Relaxed crystal structures

TiMo2Si6 (Fmmm), relaxed in r2SCAN:
{"group": "Fmmm", "cell": {"a": 7.896, "b": 4.55, "c": 13.587}, "sites": [["Ti", "4a", 0, 0, 0], ["Mo", "8i", 0, 0, 0.3335], ["Si", "8g", 0.3322, 0, 0], ["Si", "16n", 0.3341, 0, 0.3329]]}

HfTi2Mo3Si12 (C222), relaxed in r2SCAN:
{"group": "C222", "cell": {"a": 4.732, "b": 8.151, "c": 12.99}, "sites": [["Hf", "2c", 0.5, 0, 0.5], ["Mo", "2b", 0, 0.5, 0], ["Mo", "4k", 0.25, 0.25, 0.668], ["Ti", "4k", 0.25, 0.25, 0.1646], ["Si", "4h", 0, 0.1556, 0.5], ["Si", "4g", 0, 0.1643, 0], ["Si", "8l", 0.2582, 0.5841, 0.6708], ["Si", "8l", 0.2671, 0.578, 0.1654]]}
